Relaxed structures: In0.5Al0.5As/GaAs0.375Sb0.625 on InP(001)

Each layer is strained to the substrate's lattice, and an alloy is one quasirandom cell.

A superlattice of the two layers (Al12As35Ga24In12Sb13), relaxed in r2SCAN:
96
Lattice="8.3226 0 0 0 8.3226 0 0 0 35.5114" pbc="T T T"
Al 0.005 4.092 0.634
Al 4.151 4.168 0.56
Al 4.153 8.313 0.579
In 0.002 0.054 0.678
As 2.098 4.143 1.938
As 6.219 4.235 1.968
As 2.216 0.013 2.069
As 6.102 8.239 2.096
Al 6.203 6.201 3.5
In 2.145 2.12 3.6
In 6.182 2.114 3.558
In 2.119 6.2 3.566
As 8.199 6.235 4.94
As 8.314 2.076 5.072
As 4.29 6.12 5.066
As 4.175 2.184 5.235
Al 4.199 4.201 6.612
In 8.279 4.197 6.597
In 4.201 8.268 6.61
In 8.278 8.277 6.595
As 2.184 4.278 8.022
As 6.131 4.166 8.139
As 2.075 8.212 8.139
As 6.243 8.32 8.254
Al 6.21 2.115 9.547
Al 2.115 6.207 9.544
Al 6.212 6.209 9.542
In 2.12 2.118 9.551
As 8.316 6.118 10.84
As 8.209 2.194 10.961
As 4.174 6.237 10.969
As 4.287 2.082 11.083
Al 4.207 4.194 12.399
Al 8.278 4.2 12.379
Al 4.211 8.287 12.397
In 8.271 8.278 12.35
As 2.075 4.173 13.651
As 2.169 8.315 13.733
As 6.249 4.284 13.841
As 6.152 8.203 13.922
In 2.078 2.105 15.253
In 6.243 2.101 15.347
In 2.101 6.221 15.287
Al 6.23 6.223 15.396
As 8.28 6.239 16.819
As 0.045 2.083 16.895
As 4.115 2.099 16.875
As 4.214 6.227 16.85
Ga 4.083 0.015 18.206
Ga 0.089 4.179 18.237
Ga 4.085 4.157 18.236
Ga 0.089 8.304 18.23
Sb 6.233 0.014 19.711
Sb 6.239 4.149 19.724
As 2.094 4.168 19.693
As 2.098 8.317 19.68
Ga 2.086 2.08 21.11
Ga 2.143 6.244 21.08
Ga 6.148 6.246 21.242
Ga 6.244 2.078 21.295
As 0.036 2.08 22.596
As 4.128 2.08 22.588
As 4.113 6.244 22.598
Sb 0.021 6.246 22.659
Ga 4.14 0.006 23.98
Ga 4.14 4.157 23.979
Ga 0.013 0.129 24.095
Ga 0.013 4.036 24.094
Sb 2.112 0.043 25.622
Sb 6.205 0.041 25.621
Sb 2.113 4.121 25.624
Sb 6.204 4.123 25.623
Ga 2.078 6.245 27.122
Ga 2.186 2.079 27.244
Ga 6.247 6.245 27.172
Ga 6.127 2.08 27.284
Sb 0.027 2.082 28.744
As 4.124 2.074 28.731
Sb 0.038 6.245 28.745
Sb 4.129 6.25 28.721
Ga 4.076 0.11 30.218
Ga 4.072 4.054 30.187
Ga 0.111 0.007 30.336
Ga 0.11 4.159 30.333
As 2.148 4.126 31.731
Sb 6.196 4.127 31.722
As 2.134 0.044 31.755
Sb 6.214 0.043 31.751
Ga 2.209 6.238 33.079
Ga 2.115 2.096 33.222
Ga 6.085 6.237 33.232
Ga 6.231 2.098 33.358
Sb 0.024 6.165 34.544
As 0.028 2.163 34.639
As 4.149 2.077 34.717
As 4.109 6.245 34.681
